Relaxed point defects in SnS (Cmcm)

Each is one defect in a periodic cell, named by the atoms that it adds and removes. Nearby atoms may have rearranged, and its site needn't be the most stable one. Unless it was free, the lattice is the bulk crystal's, which may come from another functional.

One interstitial Ga atom (GaS24Sn24, charge +3), relaxed in r2SCAN+rVV10:
49
Lattice="0 -11.5658 0 -6.093 -5.7829 8.126 -6.093 -5.7829 -8.126" pbc="T T T"
S -6.095 -13.451 -7.151
Sn -6.368 -16.011 -7.079
Sn -3.926 -13.015 -5.173
S -8.19 -15.547 -5.091
Sn -7.888 -12.987 -5.092
S -6.194 -9.723 -5.105
Sn -5.779 -7.134 -5.076
S -4.073 -3.992 -5.032
S -8.071 -19.178 -3.054
Sn -6.417 -15.951 -3.053
S -6.086 -13.388 -3.056
Sn -8.222 -10.176 -3.053
Sn -4.683 -10.149 -3.053
S -4.066 -7.677 -3.054
Sn -2.315 -4.448 -3.054
S -10.169 -9.743 -1.05
S -4.075 -3.989 -1.074
Sn -9.785 -18.697 -1.015
S -8.19 -15.545 -1.015
Sn -7.885 -12.987 -1.006
S -6.194 -9.729 -0.998
Sn -1.737 -7.216 -1.016
Sn -5.784 -7.14 -1.027
Sn -3.923 -13.014 -0.926
S -2.177 -9.776 -0.921
Sn -2.204 -4.411 0.834
S -8.126 -19.21 1.002
Sn -10.42 -15.983 0.985
Sn -6.374 -16.013 0.97
S -6.092 -13.453 1.043
S -10.136 -13.434 1.01
S -2.035 -13.431 1.016
Sn -4.317 -10.197 1.033
S -4.047 -7.647 1.008
Sn -8.285 -10.19 1.185
S -8.269 -15.559 2.943
Sn -7.826 -13 3.042
Sn -3.691 -12.916 3.037
Sn -5.812 -7.196 3.005
S -6.199 -9.747 3.068
S -4.074 -3.962 3.073
S -8.143 -18.883 5.075
Ga -8.067 -16.605 5.073
Sn -5.576 -15.71 5.075
S -6.085 -13.288 5.076
Sn -4.327 -10.163 5.074
S -4.063 -7.609 5.071
S -6.2 -9.749 7.083
Sn -5.807 -7.2 7.148

One interstitial Ga atom (GaS24Sn24, charge +1), relaxed in r2SCAN+rVV10:
49
Lattice="0 -11.5658 0 -6.093 -5.7829 8.126 -6.093 -5.7829 -8.126" pbc="T T T"
Sn -6.423 -15.96 -7.139
S -6.05 -13.408 -7.1
S -8.192 -15.512 -5.113
Sn -7.86 -12.964 -5.087
S -6.15 -9.695 -5.096
Sn -5.805 -7.118 -5.109
S -4.152 -4.091 -5.125
Sn -3.85 -13.108 -5.05
Sn -6.478 -15.987 -3.053
S -6.078 -13.444 -3.055
Sn -8.201 -10.132 -3.055
S -8.081 -19.138 -3.049
Sn -4.438 -10.013 -3.04
S -4.077 -7.488 -3.049
Sn -2.471 -4.671 -3.05
Sn -9.795 -18.693 -0.961
S -8.193 -15.506 -0.99
Sn -3.832 -13.091 -1.038
Sn -7.855 -12.958 -1.009
S -10.155 -9.716 -1.047
S -6.155 -9.703 -0.995
S -2.13 -9.655 -1.025
Sn -5.815 -7.124 -0.991
Sn -1.761 -7.146 -0.979
S -4.153 -4.076 -0.975
S -10.179 -13.393 0.949
Sn -2.236 -4.401 0.917
S -8.112 -19.194 1.043
Sn -10.409 -15.958 1.025
Sn -6.421 -15.952 1.03
S -6.037 -13.401 0.985
S -2.013 -13.418 0.981
Sn -4.316 -10.183 1
Sn -8.325 -10.175 1.102
S -4.086 -7.618 1.065
S -8.23 -15.4 3.021
Sn -7.827 -12.897 3.004
Sn -3.691 -12.907 2.994
S -6.155 -9.794 3.012
Sn -5.843 -7.233 3.048
S -4.059 -3.928 3.077
Ga -7.932 -17.039 5.009
Sn -5.721 -15.515 5.087
S -6.107 -13.043 5.075
Sn -4.412 -10.206 5.077
S -8.146 -7.956 5.073
S -4.065 -7.637 5.068
S -6.155 -9.784 7.136
Sn -5.84 -7.226 7.103

One interstitial Ga atom (GaS24Sn24, charge +2, atomic moments summing to 0.6 μB), loosely relaxed in r2SCAN+rVV10:
49
Lattice="0 -11.5658 0 -6.093 -5.7829 8.126 -6.093 -5.7829 -8.126" pbc="T T T"
Sn -6.378 -15.978 -7.11
S -6.07 -13.429 -7.124
S -8.184 -15.54 -5.099
Sn -3.924 -13.054 -5.135
Sn -7.883 -12.986 -5.102
S -6.182 -9.713 -5.102
Sn -5.78 -7.132 -5.096
S -4.102 -4.032 -5.07
S -8.074 -19.18 -3.053
Sn -6.394 -15.946 -3.055
S -6.094 -13.394 -3.056
Sn -8.228 -10.174 -3.054
Sn -4.613 -10.142 -3.057
S -4.063 -7.646 -3.053
Sn -9.788 -18.715 -0.986
S -8.187 -15.535 -1.005
Sn -7.879 -12.979 -0.996
Sn -3.92 -13.047 -0.961
S -10.171 -9.749 -1.043
S -6.18 -9.718 -1.002
Sn -1.765 -7.179 -1.013
Sn -5.786 -7.133 -1.006
S -4.101 -4.028 -1.038
S -2.165 -9.722 -0.942
Sn -2.227 -4.408 0.882
S -8.118 -19.203 1.024
Sn -10.415 -15.977 1.014
Sn -6.38 -15.982 1.004
S -10.16 -13.425 0.976
S -6.072 -13.432 1.015
S -2.026 -13.425 0.993
Sn -4.313 -10.189 1.012
S -4.073 -7.638 1.041
Sn -8.309 -10.185 1.139
S -8.254 -15.502 2.965
Sn -7.851 -12.961 3.043
Sn -3.691 -12.937 3.012
S -6.19 -9.76 3.049
Sn -5.821 -7.211 3.025
S -4.076 -3.968 3.066
S -8.15 -19.107 5.075
Ga -8.032 -16.738 5.072
Sn -5.61 -15.629 5.072
S -6.103 -13.202 5.078
Sn -8.38 -10.237 5.069
Sn -4.341 -10.167 5.07
S -4.052 -7.607 5.07
S -6.184 -9.757 7.1
Sn -5.819 -7.208 7.124
